Relaxed point defects in Ag3PS4 (Pmn21)

Each is one defect in a periodic cell, named by the atoms that it adds and removes. Nearby atoms may have rearranged, and its site needn't be the most stable one. Unless it was free, the lattice is the bulk crystal's, which may come from another functional.

Pd in place of one Ag atom (Ag17P6PdS24, charge +1), loosely relaxed in r2SCAN:
48
Lattice="0 6.9021 -6.5184 7.6401 0 -6.5184 -7.6401 -6.9021 -6.5184" pbc="T T T"
Pd 1.707 1.539 -16.83
P 0.031 -1.406 -16.461
S -1.715 -2.293 -15.872
S 0.153 0.484 -15.516
Ag -2.019 -2.197 -13.377
Ag 2.093 -2.062 -13.368
Ag 5.5 4.84 -13.409
P 3.728 1.365 -13.253
P -3.713 1.327 -13.227
Ag 0.227 -5.844 -12.761
Ag -0.004 1.076 -12.844
S -2.109 2.424 -12.559
S 2.115 2.426 -12.555
S -2.082 -4.594 -12.524
S -3.72 -0.555 -12.448
S 3.789 -0.482 -12.398
S -0.005 -1.314 -12.013
Ag 5.984 2.094 -10.196
Ag -1.725 2.033 -10.108
Ag 1.731 2.04 -10.063
Ag -1.506 -4.838 -10.025
P -0.049 -1.343 -9.956
Ag -3.908 -0.904 -9.862
Ag 3.687 6.003 -9.785
Ag 3.672 -1.049 -9.636
S -1.771 -2.318 -9.362
S -5.962 -2.453 -9.295
S 1.567 -2.446 -9.34
S 1.643 4.54 -9.28
S -1.733 4.562 -9.343
S -0.053 0.534 -9.085
S -3.975 1.481 -8.868
S -3.776 -5.474 -8.738
S 3.881 1.351 -8.743
Ag -2.086 -1.965 -6.9
Ag 2.075 -1.991 -6.931
Ag 2.109 4.836 -6.823
P 3.865 1.338 -6.688
Ag -0.002 1.023 -6.464
S -2.19 2.361 -6.171
S 2.177 2.362 -6.053
S -5.332 -4.493 -5.863
S 3.827 -0.537 -5.854
S -0.001 -1.315 -5.459
S 0.002 5.563 -5.476
Ag 1.664 1.932 -3.649
P -0.035 -1.331 -3.407
S -0.043 0.525 -2.497

Pd in place of one Ag atom (Ag17P6PdS24, charge +3, atomic moments summing to 1.6 μB), loosely relaxed in r2SCAN:
48
Lattice="0 6.9021 -6.5184 7.6401 0 -6.5184 -7.6401 -6.9021 -6.5184" pbc="T T T"
Ag 1.694 2.039 -16.717
P -0.019 -1.302 -16.254
S -1.722 -2.345 -15.795
S -0.041 0.59 -15.505
Ag 5.944 4.941 -13.35
Ag -2.054 -2.282 -13.309
Ag 2.097 -1.617 -13.33
P -3.923 1.191 -13.21
P 3.81 1.488 -13.226
Ag -0.193 1.149 -12.819
S -1.994 -4.741 -12.624
S 2.099 2.431 -12.553
S -2.461 2.457 -12.467
S -3.689 -0.661 -12.327
S 3.938 -0.361 -12.305
S -0.027 -1.294 -12.001
S -7.495 -1.405 -11.814
Ag -1.713 -4.832 -10.139
Ag -5.721 -4.748 -10.058
Ag -1.655 2.097 -10.103
Ag 1.64 2.077 -10.098
Ag 5.818 2.091 -10.135
P -0.019 -1.361 -9.951
Ag 3.801 5.917 -9.951
Ag 3.751 -0.96 -9.71
Ag -3.868 -0.913 -9.705
S 1.665 -2.398 -9.356
S -1.725 -2.367 -9.346
S -1.686 4.64 -9.285
S 1.674 4.583 -9.321
S -5.983 -2.336 -9.109
S -0.023 0.508 -9.076
S -3.825 1.464 -8.753
S -3.77 -5.653 -8.727
S 3.79 1.403 -8.747
Ag -2.193 -2.024 -6.915
Ag 1.998 -2.03 -6.883
Ag 2.21 4.801 -6.889
P 3.87 1.314 -6.696
Ag 0.006 1.047 -6.511
S -5.849 -5.046 -6.196
S -2.113 2.489 -6.085
S 3.859 -0.615 -5.977
S 2.203 2.348 -6.007
S -0.066 -1.304 -5.491
P 0.01 -1.299 -3.461
S 0.045 0.659 -2.685
Pd 0.197 0.189 -0.417

Pd in place of one Ag atom (Ag17P6PdS24, charge -1), loosely relaxed in r2SCAN:
48
Lattice="0 6.9021 -6.5184 7.6401 0 -6.5184 -7.6401 -6.9021 -6.5184" pbc="T T T"
Pd 1.487 2.008 -16.72
P -0.004 -1.371 -16.503
S 0.075 0.505 -15.653
Ag -2.121 -1.997 -13.445
Ag 2.196 -2.033 -13.444
Ag 5.502 4.815 -13.424
P 3.846 1.355 -13.25
P -3.792 1.409 -13.223
Ag 0.065 0.982 -13.053
S -2.183 -4.479 -12.617
S -2.052 2.345 -12.589
S 2.183 2.378 -12.552
Ag 0.043 -5.759 -12.541
S -3.806 -0.48 -12.401
S 3.859 -0.497 -12.359
S 0.01 -1.368 -12.033
Ag -1.491 -4.728 -10.159
Ag -1.83 1.973 -10.104
Ag 1.771 2.038 -10.108
Ag 6.042 2.042 -10.123
P -0.033 -1.359 -9.981
Ag -3.961 -0.862 -9.791
Ag 3.684 -1.15 -9.657
Ag 3.768 5.976 -9.689
S 1.57 -2.518 -9.356
S -5.979 -2.434 -9.354
S -1.788 -2.264 -9.376
S -1.691 4.518 -9.368
S 5.928 4.53 -9.373
S 1.672 4.527 -9.311
S 0.002 0.526 -9.152
S -3.727 -5.456 -8.763
S 3.856 1.277 -8.772
S -3.959 1.462 -8.764
Ag 2.225 -2.058 -6.962
Ag -2.088 -2.073 -6.874
Ag 2.125 4.838 -6.839
P 3.826 1.344 -6.724
Ag -0.027 0.922 -6.534
S 2.113 2.324 -6.091
S -2.105 2.36 -6.067
S -5.381 -4.439 -5.939
S 3.859 -0.509 -5.834
S 0.06 -1.405 -5.506
S -0.014 5.534 -5.523
Ag 1.726 1.949 -3.6
P -0.009 -1.351 -3.455
S 0 0.469 -2.524

Pd in place of one Ag atom (Ag17P6PdS24, atomic moments summing to 0.8 μB), loosely relaxed in r2SCAN:
48
Lattice="0 6.9021 -6.5184 7.6401 0 -6.5184 -7.6401 -6.9021 -6.5184" pbc="T T T"
Pd 1.66 1.608 -16.828
P -0.001 -1.419 -16.457
S 0.079 0.462 -15.564
Ag -2.049 -2.126 -13.385
Ag 2.129 -2.057 -13.378
Ag 5.499 4.832 -13.41
P -3.738 1.367 -13.226
P 3.767 1.383 -13.231
Ag 0.028 1.056 -12.902
Ag 0.113 -5.838 -12.698
S -2.126 -4.549 -12.551
S -2.081 2.403 -12.577
S 2.131 2.428 -12.537
S -3.742 -0.517 -12.426
S 3.819 -0.482 -12.388
S 0.012 -1.325 -12.017
Ag 6.023 2.052 -10.183
Ag -1.487 -4.802 -10.085
Ag -1.756 2.038 -10.102
Ag 1.736 2.027 -10.083
P -0.036 -1.341 -9.958
Ag -3.931 -0.866 -9.816
Ag 3.682 -1.037 -9.664
Ag 3.734 5.964 -9.74
S -1.769 -2.299 -9.367
S -5.964 -2.442 -9.303
S 1.583 -2.426 -9.323
S 1.652 4.524 -9.286
S 5.916 4.535 -9.346
S -1.728 4.559 -9.35
S -0.04 0.538 -9.103
S -3.95 1.474 -8.795
S -3.749 -5.484 -8.75
S 3.872 1.353 -8.743
Ag -2.102 -2.004 -6.898
Ag 2.113 -2.002 -6.917
Ag 2.125 4.856 -6.827
P 3.84 1.342 -6.693
Ag 0.002 0.995 -6.478
S -2.148 2.367 -6.131
S 2.155 2.361 -6.051
S -5.389 -4.506 -5.926
S 3.84 -0.524 -5.841
S 0.01 -1.342 -5.468
S -0.011 5.518 -5.476
Ag 1.682 1.952 -3.611
P -0.023 -1.344 -3.417
S -0.03 0.503 -2.513

Pd in place of one Ag atom (Ag17P6PdS24, charge +2, atomic moments summing to 0.8 μB), loosely relaxed in r2SCAN:
48
Lattice="0 6.9021 -6.5184 7.6401 0 -6.5184 -7.6401 -6.9021 -6.5184" pbc="T T T"
Ag 1.691 2.047 -16.746
P -0.012 -1.29 -16.241
S -1.7 -2.349 -15.783
S -0.014 0.595 -15.479
Ag -2.054 -2.278 -13.303
Ag 2.113 -1.618 -13.328
Ag 5.949 4.95 -13.342
P -3.929 1.184 -13.219
P 3.817 1.492 -13.226
Ag -0.19 1.167 -12.79
S -2.003 -4.744 -12.632
S 2.111 2.448 -12.561
S -2.484 2.467 -12.467
S -3.698 -0.654 -12.311
S 3.946 -0.348 -12.296
S -0.026 -1.277 -11.998
S -7.49 -1.402 -11.8
Ag -1.69 -4.877 -10.166
Ag -5.714 -4.736 -10.088
Ag 1.619 2.033 -10.142
Ag -1.652 2.083 -10.132
Ag 5.838 2.084 -10.118
P -0.032 -1.356 -9.951
Ag 3.804 5.876 -9.92
Ag 3.738 -0.979 -9.697
Ag -3.863 -0.918 -9.669
S -1.721 -2.384 -9.348
S 1.648 -2.4 -9.345
S -1.685 4.644 -9.275
S 1.656 4.557 -9.333
S -5.981 -2.341 -9.096
S -0.041 0.508 -9.062
S 3.775 1.393 -8.759
S -3.823 1.474 -8.753
S -3.768 -5.672 -8.733
Ag -2.218 -2.014 -6.934
Ag 1.996 -1.996 -6.891
Ag 2.236 4.826 -6.923
P 3.866 1.311 -6.712
Ag 0 1.054 -6.495
S -5.851 -5.034 -6.214
S -2.118 2.499 -6.068
S 3.854 -0.609 -5.963
S 2.206 2.362 -6.023
S -0.086 -1.307 -5.494
P 0.005 -1.295 -3.462
S 0.064 0.658 -2.688
Pd 0.202 0.183 -0.413

Si in place of one P atom (Ag18P5S24Si, charge +1), relaxed in r2SCAN:
48
Lattice="0 6.9021 -6.5184 7.6401 0 -6.5184 -7.6401 -6.9021 -6.5184" pbc="T T T"
Ag 1.792 1.982 -16.657
P -0.061 -1.406 -16.485
S -0.011 0.475 -15.656
Ag -2.175 -2.13 -13.433
Ag 2.078 -2.108 -13.366
Ag 5.546 4.802 -13.375
P -3.824 1.354 -13.202
P 3.835 1.363 -13.23
Ag -0.029 1.03 -13.064
Ag -0.012 -5.959 -12.944
S -2.123 -4.539 -12.561
S 2.13 2.34 -12.601
S -2.147 2.386 -12.596
S 3.807 -0.55 -12.446
S -3.752 -0.513 -12.341
S -0.047 -1.343 -12.127
Ag -1.815 -5.017 -10.158
Ag -1.57 2.116 -10.192
Ag 1.609 2.118 -10.172
Si -0.006 -1.158 -10.088
Ag 5.985 2.062 -10.101
Ag 4.461 -0.505 -9.987
Ag -4.5 -0.632 -9.894
Ag 3.781 5.966 -9.791
S 5.867 4.535 -9.367
S -6.057 -2.462 -9.283
S -1.652 4.54 -9.304
S 1.715 4.551 -9.263
S -1.04 -2.719 -8.971
S 1.133 -2.677 -9.004
S 0 0.601 -9.019
S -3.699 1.422 -8.755
S -3.864 -5.521 -8.729
S 3.749 1.494 -8.738
Ag 2.195 -2.052 -6.791
Ag -2.056 -2.008 -6.775
Ag 2.177 4.852 -6.808
P 3.818 1.378 -6.694
Ag 0.001 1.013 -6.395
S -5.516 -4.545 -6.042
S -2.144 2.365 -6.033
S 2.146 2.384 -6.029
S 3.868 -0.51 -5.893
S 0.007 5.478 -5.493
S 0.07 -1.34 -5.439
Ag 1.651 1.985 -3.633
P 0.047 -1.349 -3.395
S -0.01 0.512 -2.518

Si in place of one P atom (Ag36P11S48Si, charge -1), relaxed in r2SCAN:
96
Lattice="-7.6401 -6.9021 -6.5184 7.6401 -6.9021 -6.5184 0 -13.8042 6.5184" pbc="T T T"
S 0.007 -15.134 -11.997
Ag -1.649 -11.687 -10.107
Ag 1.683 -11.703 -10.101
P -0.011 -15.148 -9.954
S -1.695 -16.163 -9.319
S 1.651 -16.193 -9.302
S 0.001 -20.188 -9.076
S 0.001 -13.283 -9.097
S -3.799 -12.497 -8.722
S 3.831 -12.497 -8.72
Ag -2.124 -15.838 -6.861
Ag 2.151 -15.83 -6.858
Ag -5.485 -8.936 -6.869
Ag -2.107 -8.909 -6.888
Ag 2.151 -8.909 -6.893
Ag 5.515 -8.928 -6.868
P -3.811 -12.452 -6.686
P 3.822 -12.45 -6.685
Ag -0.004 -26.583 -6.463
Ag -0.001 -12.761 -6.486
Ag -0.011 -19.665 -6.378
S -2.163 -18.301 -6.058
S 2.163 -18.302 -6.076
S -5.488 -11.418 -6.053
S -2.141 -11.416 -6.054
S 2.148 -11.416 -6.054
S 5.497 -11.414 -6.05
S -3.816 -14.311 -5.801
S 3.835 -14.309 -5.797
S -3.812 -7.405 -5.808
S 3.831 -7.399 -5.808
S 0.002 -22.023 -5.549
S 0.006 -15.109 -5.482
S 0.011 -8.216 -5.472
Ag 1.699 -18.688 -3.652
Ag -1.675 -18.653 -3.622
Ag -5.933 -11.769 -3.603
Ag 1.719 -11.751 -3.604
Ag -1.671 -11.725 -3.603
Ag 5.973 -11.737 -3.598
Ag -1.693 -4.812 -3.599
Ag 1.728 -4.841 -3.6
Si -0.012 -22.055 -3.433
P -0.009 -15.14 -3.437
P -0.009 -8.233 -3.439
Ag -3.825 -21.721 -3.21
Ag 3.743 -21.694 -3.222
Ag -3.866 -14.81 -3.183
Ag 3.774 -14.812 -3.179
Ag -3.877 -7.923 -3.203
Ag 3.779 -7.923 -3.207
S -1.752 -23.095 -2.787
S 1.717 -23.113 -2.775
S -5.982 -16.181 -2.806
S -1.694 -16.156 -2.817
S 1.653 -16.189 -2.803
S 5.942 -16.158 -2.821
S -1.694 -9.252 -2.802
S 1.655 -9.279 -2.783
S 0.004 -20.119 -2.559
S 0.006 -13.274 -2.565
S 0.001 -6.365 -2.57
S -3.81 -19.377 -2.211
S 3.83 -19.363 -2.212
S -3.799 -12.458 -2.223
S 3.835 -12.46 -2.218
Ag -2.131 -15.865 -0.358
Ag 2.157 -15.864 -0.355
Ag -5.549 -15.836 -0.327
Ag 5.571 -15.831 -0.335
Ag -2.113 -8.937 -0.341
Ag 2.146 -8.947 -0.334
P -3.827 -19.345 -0.17
P 3.832 -19.34 -0.171
P -3.805 -12.442 -0.179
P 3.813 -12.444 -0.173
Ag -0.003 -19.706 -0.04
Ag -0.001 -5.865 0.045
Ag -0.005 -12.797 0.053
S -5.502 -18.325 0.463
S -2.147 -18.323 0.467
S 2.151 -18.321 0.468
S 5.505 -18.32 0.464
S -2.127 -11.416 0.46
S 2.131 -11.421 0.459
S -3.805 -14.303 0.682
S 3.819 -14.305 0.688
S 0.004 -15.142 1.04
S 0.007 -8.215 1.029
Ag 1.722 -11.754 2.922
Ag -1.688 -11.738 2.923
P -0.011 -15.151 3.085
P -0.011 -8.238 3.076
S 1.663 -16.177 3.725
S -1.706 -16.146 3.711
S 0.003 -13.284 3.949

Si in place of one P atom (Ag36P11S48Si, atomic moments summing to 0.8 μB), relaxed in r2SCAN:
96
Lattice="-7.6401 -6.9021 -6.5184 7.6401 -6.9021 -6.5184 0 -13.8042 6.5184" pbc="T T T"
S 0.006 -15.161 -12.015
Ag -1.673 -11.666 -10.065
Ag 1.679 -11.676 -10.083
P -0.003 -15.163 -9.973
S -1.684 -16.171 -9.319
S 1.676 -16.177 -9.319
S 0.004 -20.171 -9.109
S 0.003 -13.284 -9.144
S -3.809 -12.5 -8.738
S 3.806 -12.503 -8.739
Ag 2.124 -15.863 -6.853
Ag -5.487 -8.974 -6.857
Ag 2.138 -8.962 -6.857
Ag -2.117 -15.86 -6.845
Ag -2.138 -8.96 -6.843
Ag 5.506 -8.962 -6.844
P -3.818 -12.465 -6.7
P 3.818 -12.462 -6.7
Ag 0.004 -12.796 -6.566
Ag -0.002 -26.605 -6.504
Ag 0.004 -19.684 -6.443
S -2.144 -18.325 -6.074
S 2.152 -18.323 -6.079
S -5.497 -11.433 -6.068
S -2.137 -11.449 -6.059
S 2.138 -11.446 -6.059
S 5.5 -11.434 -6.076
S -3.836 -14.33 -5.839
S 3.829 -14.329 -5.842
S -3.827 -7.406 -5.838
S 3.817 -7.408 -5.843
S 0.004 -22.055 -5.576
S 0 -15.124 -5.485
S -0.002 -8.233 -5.492
Ag -1.712 -18.6 -3.604
Ag 1.727 -18.609 -3.618
Ag -5.948 -11.723 -3.601
Ag -1.709 -11.715 -3.595
Ag 1.726 -11.713 -3.591
Ag 5.959 -11.719 -3.609
Ag -1.759 -4.805 -3.562
Ag 1.735 -4.801 -3.556
Si 0.001 -22.039 -3.455
P -0.009 -8.224 -3.456
P -0.001 -15.127 -3.439
Ag -3.832 -7.939 -3.27
Ag 3.812 -7.936 -3.267
Ag -3.813 -21.677 -3.245
Ag 3.802 -21.672 -3.244
Ag -3.817 -14.796 -3.235
Ag 3.815 -14.805 -3.243
S -1.745 -23.058 -2.783
S 1.742 -23.068 -2.791
S -5.955 -16.148 -2.824
S -1.683 -16.137 -2.796
S 1.682 -16.144 -2.806
S 5.96 -16.149 -2.818
S 1.668 -9.251 -2.805
S -1.682 -9.25 -2.802
S 0.007 -20.085 -2.614
S 0.002 -13.251 -2.599
S -0.007 -6.352 -2.611
S -3.817 -19.339 -2.22
S 3.826 -19.336 -2.216
S 3.833 -12.453 -2.24
S -3.814 -12.448 -2.237
Ag -5.543 -15.856 -0.345
Ag -2.144 -15.885 -0.321
Ag 2.138 -15.889 -0.334
Ag 5.542 -15.847 -0.337
Ag -2.118 -8.98 -0.335
Ag 2.122 -8.981 -0.348
P -3.825 -19.336 -0.173
P 3.826 -19.333 -0.168
P -3.809 -12.445 -0.195
P 3.82 -12.445 -0.197
Ag 0.004 -19.746 -0.109
Ag 0.009 -12.821 0.003
Ag 0.003 -5.877 0.003
S 2.133 -11.437 0.449
S -5.51 -18.329 0.462
S -2.134 -18.347 0.471
S 2.133 -18.344 0.474
S 5.511 -18.331 0.47
S -2.123 -11.444 0.452
S -3.829 -14.313 0.661
S 3.816 -14.312 0.66
S -0.005 -15.155 1.033
S -0.001 -8.224 1.016
Ag -1.702 -11.711 2.939
Ag 1.708 -11.71 2.937
P -0.004 -15.149 3.079
P 0.001 -8.226 3.06
S -1.693 -16.146 3.721
S 1.687 -16.148 3.715
S 0.004 -13.271 3.92

One Ag vacancy (Ag23P8S32), relaxed in r2SCAN:
63
Lattice="7.6401 6.9021 -6.5184 15.2802 0 -13.0369 -15.2802 -13.8042 0" pbc="T T T"
S 17.399 2.32 -18.984
S 9.864 -4.639 -18.841
Ag 16.999 2.125 -16.518
Ag 19.096 5.905 -16.354
Ag 11.363 -1.063 -16.304
S 9.258 -2.442 -15.875
S 7.831 -6.27 -15.829
S 16.952 4.593 -15.738
S 15.245 0.574 -15.596
Ag 5.645 -2.159 -13.352
Ag 9.72 -2.17 -13.434
Ag 7.7 -5.93 -13.326
Ag 13.261 4.739 -13.309
Ag 2.043 -9.185 -13.224
P 3.84 -5.596 -13.196
P 11.468 1.318 -13.206
Ag 0.149 -12.849 -13.006
S 2.164 -4.557 -12.555
S 5.554 -4.621 -12.554
S 9.781 2.333 -12.556
S 13.177 2.281 -12.551
S 3.791 -7.488 -12.384
S 11.415 -0.583 -12.393
S 0.004 -8.16 -12.001
S 7.685 -1.354 -11.968
Ag 1.754 -4.762 -10.07
Ag 5.887 -4.747 -10.06
Ag 9.44 2.141 -10.063
Ag -1.703 -11.698 -10.04
P 0.011 -8.231 -9.947
P 7.637 -1.308 -9.921
Ag 3.823 -0.796 -9.853
Ag 11.456 6.017 -9.884
S -1.722 -9.203 -9.329
S 1.716 -2.306 -9.311
S 5.916 -2.278 -9.293
S 9.335 4.61 -9.301
S 7.625 0.613 -9.166
S -0.001 -6.32 -9.143
S -3.789 -12.492 -8.728
S 3.824 -5.615 -8.735
Ag -5.591 -8.978 -6.814
Ag -2.066 -2.14 -6.759
Ag 2.024 -2.103 -6.825
P 3.793 1.34 -6.696
Ag 0.026 -5.978 -6.598
P -3.812 -5.571 -6.643
Ag 7.649 1.032 -6.608
S -2.079 -4.606 -6.01
S 5.494 2.336 -6.039
S -3.762 -7.509 -5.902
S 3.829 -0.577 -5.918
S -7.687 -8.3 -5.481
S -0.006 -1.248 -5.467
Ag -9.396 -11.652 -3.553
Ag -1.964 -4.891 -3.504
P -7.625 -8.192 -3.426
P -0.015 -1.304 -3.421
S -1.695 -2.347 -2.806
S -9.312 -9.197 -2.733
S -11.463 -12.431 -2.178
S -4.051 -5.449 -2.189
Ag -2.138 -2.119 -0.34

Au in place of one Ag atom (Ag17AuP6S24, charge +4), loosely relaxed in r2SCAN:
48
Lattice="0 6.9021 -6.5184 7.6401 0 -6.5184 -7.6401 -6.9021 -6.5184" pbc="T T T"
P -0.078 -1.982 -16.649
Ag -2.026 -2.332 -13.385
P -3.7 1.255 -13.313
Ag 5.642 4.644 -13.334
Ag -0.04 -5.982 -13.18
Ag 2.02 -2.201 -13.068
P 3.8 1.333 -13.054
Ag 0.088 1.217 -12.661
S -3.707 -0.651 -12.574
S -2.136 2.382 -12.581
S 2.202 2.523 -12.595
S -2.06 -4.658 -12.471
S 3.674 -0.531 -12.219
S -0.143 -1.23 -12.002
Au -4.935 1.836 -10.387
Ag -4.272 -1.104 -10.2
Ag 1.623 2.049 -10.205
Ag 5.822 1.931 -10.068
Ag -2.032 2.02 -10.122
Ag -1.594 -4.519 -10.02
P -0.405 -1.193 -9.982
Ag 3.57 5.931 -9.955
Ag 4.304 -0.627 -9.755
S 5.783 4.523 -9.375
S -2.074 -2.09 -9.301
S -1.708 4.481 -9.272
S 1.648 4.468 -9.297
S 0.742 -4.296 -9.184
S -6.079 -2.476 -9.129
S 1.237 -2.355 -9.074
S -0.075 0.619 -9.117
S -3.552 -5.626 -8.821
S 3.72 1.506 -8.681
S -3.71 0.933 -8.598
Ag 2.141 4.669 -6.854
Ag -2.286 -2.037 -6.786
Ag 2.005 -1.774 -6.745
P 3.856 1.325 -6.643
Ag 0.095 0.827 -6.496
S -5.479 -4.69 -6.115
S -2.08 2.234 -6.01
S 3.961 -0.596 -5.926
S 2.161 2.28 -5.95
S -0.145 -1.483 -5.459
S 0.063 5.475 -5.498
Ag 1.956 1.73 -3.563
P -0.026 -1.428 -3.412
S 0.013 0.488 -2.622

Au in place of one Ag atom (Ag17AuP6S24), loosely relaxed in r2SCAN:
48
Lattice="0 6.9021 -6.5184 7.6401 0 -6.5184 -7.6401 -6.9021 -6.5184" pbc="T T T"
Au 1.339 1.603 -17.27
P 0.015 -1.434 -16.481
S -1.686 -2.342 -15.775
S 0.093 0.483 -15.64
Ag 2.135 -1.906 -13.356
Ag 5.44 4.853 -13.443
Ag -2.124 -2.077 -13.309
P -3.739 1.373 -13.235
P 3.865 1.388 -13.205
Ag -0.212 -6.198 -13.12
Ag 0.101 1.121 -12.897
S -2.12 -4.543 -12.568
S -2.091 2.406 -12.561
S 2.221 2.444 -12.498
S -3.785 -0.469 -12.341
S 3.89 -0.466 -12.322
S 0.002 -1.28 -12.016
Ag -1.565 -4.754 -10.091
Ag -1.862 2.021 -10.073
Ag 1.76 2.045 -10.079
Ag 5.954 2.095 -10.138
P 0.006 -1.301 -9.955
Ag 3.717 -1.049 -9.665
Ag -3.851 -0.894 -9.689
Ag 3.76 5.891 -9.709
S -1.714 -2.288 -9.351
S -1.702 4.563 -9.358
S -5.941 -2.406 -9.275
S 1.611 -2.413 -9.336
S 1.655 4.531 -9.264
S -0.026 0.58 -9.122
S -3.69 -5.537 -8.761
S 3.858 1.338 -8.732
S -3.949 1.443 -8.709
Ag -2.079 -2.013 -6.879
Ag 2.196 -2.013 -6.935
Ag 2.194 4.872 -6.826
P 3.83 1.366 -6.685
Ag 0.008 0.944 -6.523
S -5.49 -4.481 -6.241
S -2.078 2.394 -6.079
S 2.141 2.367 -6.057
S 3.847 -0.492 -5.806
S 0.058 -1.383 -5.489
S -0.009 5.325 -5.482
Ag 1.817 2.013 -3.587
P -0.002 -1.347 -3.445
S 0.012 0.545 -2.628

Au in place of one Ag atom (Ag17AuP6S24, charge +3, atomic moments summing to 0.8 μB), loosely relaxed in r2SCAN:
48
Lattice="0 6.9021 -6.5184 7.6401 0 -6.5184 -7.6401 -6.9021 -6.5184" pbc="T T T"
P -0.14 -1.364 -16.336
Ag 1.541 2.01 -15.908
S -0.481 0.579 -15.818
S -1.774 -2.415 -15.589
Ag 5.261 4.958 -13.598
Ag 2.316 -1.827 -13.37
Ag -1.905 -1.506 -13.279
Ag -0.042 0.974 -13.259
P -3.799 1.355 -13.243
P 3.82 1.37 -13.175
S 0.508 -4.678 -13.093
S 2.074 2.294 -12.554
S -2.144 2.359 -12.577
S 5.39 2.559 -12.56
S -3.952 -0.464 -12.297
S 0.184 -1.239 -11.958
Ag -0.837 -4.305 -11.003
Ag 1.548 1.936 -10.162
Ag -1.693 1.992 -10.152
Ag 5.959 2.176 -10.162
Ag -6.037 -4.777 -9.87
P -0.008 -1.315 -9.92
Ag 3.701 -0.954 -9.769
Ag -3.846 -1.062 -9.59
S -1.702 -2.457 -9.529
S -1.83 4.483 -9.464
Ag 3.686 5.818 -9.423
S 1.542 4.452 -9.349
S -6.047 -2.285 -9.171
S 1.655 -2.346 -9.198
S -0.11 0.498 -8.975
S -3.866 -5.516 -8.725
S -3.806 1.327 -8.708
S 3.7 1.406 -8.65
Ag -2.203 -2.167 -7.075
Ag 2.114 4.928 -6.956
P 3.175 1.126 -6.777
Ag 2.168 -2.127 -6.703
Ag -0.319 0.982 -6.341
S 1.916 2.396 -5.93
S -3.571 -0.464 -5.772
S -5.326 -4.36 -5.707
S 3.81 -0.41 -5.703
S -0.035 -1.408 -5.582
S -0.16 5.058 -5.328
P -0.12 -1.458 -3.552
S -0.183 0.453 -2.695
Au -0.142 -0.141 -0.383

Au in place of one Ag atom (Ag17AuP6S24, charge +2), loosely relaxed in r2SCAN:
48
Lattice="0 6.9021 -6.5184 7.6401 0 -6.5184 -7.6401 -6.9021 -6.5184" pbc="T T T"
Au 2.492 1.775 -16.757
P -0.08 -1.945 -16.643
Ag -1.932 -2.299 -13.363
P -3.709 1.239 -13.268
Ag 5.579 4.601 -13.293
Ag -0.002 -5.951 -13.143
P 3.865 1.308 -13.139
Ag 2.035 -2.302 -12.99
Ag 0.147 1.268 -12.806
S -3.695 -0.679 -12.557
S -2.135 2.366 -12.615
S 2.332 2.533 -12.553
S -2.062 -4.652 -12.491
S 3.724 -0.568 -12.304
S -0.079 -1.162 -12
Ag -4.347 -0.962 -10.155
Ag -1.694 2.135 -10.16
Ag 1.643 2.052 -10.245
Ag -1.802 -4.499 -10.033
P -0.364 -1.211 -9.959
Ag 5.762 1.951 -10.046
Ag 3.52 5.921 -9.962
Ag 4.207 -0.657 -9.841
S -2.107 -2.002 -9.352
S 5.786 4.548 -9.361
S -1.732 4.53 -9.25
S 1.61 4.466 -9.257
S 1.217 -2.479 -9.182
S -6.085 -2.441 -9.12
S 0.026 0.598 -9.097
S 0.436 -4.38 -8.983
S -3.628 -5.671 -8.794
S -3.553 1.067 -8.652
S 3.7 1.467 -8.679
Ag 2.035 -1.889 -6.921
Ag -2.19 -2.063 -6.838
Ag 2.124 4.685 -6.823
P 3.861 1.316 -6.644
Ag 0.101 0.806 -6.532
S -5.477 -4.763 -6.01
S -2.003 2.186 -5.996
S 2.163 2.275 -5.951
S 3.898 -0.608 -5.935
S 0.031 5.492 -5.5
S -0.068 -1.487 -5.45
Ag 1.93 1.802 -3.544
P -0.042 -1.404 -3.41
S -0.018 0.507 -2.621

Au in place of one Ag atom (Ag17AuP6S24, charge +1, atomic moments summing to 0.8 μB), relaxed in r2SCAN:
48
Lattice="0 6.9021 -6.5184 7.6401 0 -6.5184 -7.6401 -6.9021 -6.5184" pbc="T T T"
P -0.096 -1.205 -16.418
Ag -2.029 -2.331 -13.505
Ag 2.008 -2.176 -13.254
P -3.757 1.275 -13.312
Ag 5.662 4.805 -13.291
Ag -0.126 -6.303 -13.051
P 3.812 1.293 -13.127
Ag 0.028 1.123 -12.675
S -2.161 2.399 -12.641
S 2.186 2.415 -12.554
S -2.041 -4.684 -12.521
S -3.61 -0.6 -12.517
S 3.684 -0.565 -12.262
S -0.127 -1.32 -11.97
Au -5.122 1.716 -10.372
Ag -4.349 -1.079 -10.156
Ag -1.677 2.047 -10.167
Ag 1.656 1.962 -10.136
Ag 6.1 2.075 -10.123
Ag -1.815 -4.668 -10.029
P -0.409 -1.291 -9.949
Ag 4.465 -0.551 -9.848
Ag 3.76 5.794 -9.804
S 5.868 4.502 -9.43
S -2.137 -2.113 -9.34
S 1.679 4.443 -9.32
S -1.678 4.47 -9.263
S -6.15 -2.415 -9.155
S 0.499 -4.453 -9.097
S 1.159 -2.53 -9.079
S -0.009 0.488 -9.028
S -3.801 -5.623 -8.828
S -3.626 1.086 -8.665
S 3.825 1.514 -8.716
Ag 2.217 4.819 -6.87
Ag -2.244 -2.036 -6.826
Ag 2.084 -1.983 -6.8
P 3.857 1.318 -6.674
Ag 0.088 0.965 -6.328
S -5.544 -4.743 -6.11
S -2.121 2.27 -6.055
S 2.204 2.365 -6.01
S 3.862 -0.573 -5.895
S -0.084 -1.452 -5.477
S 0.111 5.271 -5.452
Ag 1.64 2.105 -3.586
P 0.01 -1.445 -3.425
S 0.033 0.439 -2.595
